Relaxed crystal structures

GdPdCd (P-62m), relaxed in r2SCAN:
{"group": "P-62m", "cell": {"a": 7.605, "c": 3.949}, "sites": [["Gd", "3f", 0.4065, 0, 0], ["Pd", "1a", 0, 0, 0], ["Pd", "2d", "1/3", "2/3", 0.5], ["Cd", "3g", 0.7452, 0, 0.5]]}

GdMgPd (P-62m), relaxed in r2SCAN:
{"group": "P-62m", "cell": {"a": 7.497, "c": 4.071}, "sites": [["Gd", "3f", 0.4144, 0, 0], ["Mg", "3g", 0.7587, 0, 0.5], ["Pd", "1a", 0, 0, 0], ["Pd", "2d", "1/3", "2/3", 0.5]]}

GdPdZn (P-62m), relaxed in r2SCAN:
{"group": "P-62m", "cell": {"a": 7.301, "c": 3.87}, "sites": [["Gd", "3f", 0.4065, 0, 0], ["Pd", "1a", 0, 0, 0], ["Pd", "2d", "1/3", "2/3", 0.5], ["Zn", "3g", 0.7531, 0, 0.5]]}

GdPdIn (P-62m), relaxed in r2SCAN:
{"group": "P-62m", "cell": {"a": 7.685, "c": 3.906}, "sites": [["Gd", "3f", 0.4095, 0, 0], ["Pd", "1a", 0, 0, 0], ["Pd", "2d", "1/3", "2/3", 0.5], ["In", "3g", 0.7441, 0, 0.5]]}

GdPdAl (P-62m), relaxed in r2SCAN:
{"group": "P-62m", "cell": {"a": 7.095, "c": 4.165}, "sites": [["Gd", "3f", 0.4177, 0, 0], ["Pd", "1a", 0, 0, 0], ["Pd", "2d", "1/3", "2/3", 0.5], ["Al", "3g", 0.768, 0, 0.5]]}
